Relaxed structures: Fm-3m Pt(100) on Cmc21 Ca3Ti2O7(100)

4 cells of Pt(100) on 1 of Ca3Ti2O7(100), with [01-1] along [010]; the film is strained by −2.3% and −3.0% in the plane and +3.9% along its normal. The learned potential PET-MAD placed the film on the substrate, for up to three pairs of terminations. DFT then relaxed up to 6 Å on each side of the interface, with the rest of the substrate held and the rest of the film rigid, and the same atoms of each slab alone.

The strained slab of Fm-3m Pt(100) alone (Pt24), relaxed in r2SCAN+rVV10:
24
Lattice="5.3996 0 0 0 5.4357 0 0 0 24" pbc="T T F"
Pt 1.364 0.134 6.947
Pt 4.064 0.132 6.948
Pt 1.364 2.852 6.948
Pt 4.064 2.85 6.947
Pt 0.014 1.491 8.94
Pt 2.713 1.491 8.94
Pt 0.014 4.209 8.94
Pt 2.714 4.209 8.94
Pt 1.362 0.131 10.966
Pt 4.062 0.131 10.966
Pt 1.363 2.849 10.966
Pt 4.062 2.849 10.966
Pt 0.011 1.489 13.013
Pt 2.711 1.489 13.013
Pt 0.011 4.207 13.013
Pt 2.711 4.207 13.013
Pt 1.36 0.129 15.051
Pt 4.06 0.129 15.051
Pt 1.36 2.847 15.051
Pt 4.06 2.847 15.051
Pt 0.01 1.49 17.041
Pt 2.71 1.49 17.041
Pt 0.01 4.208 17.041
Pt 2.71 4.208 17.041
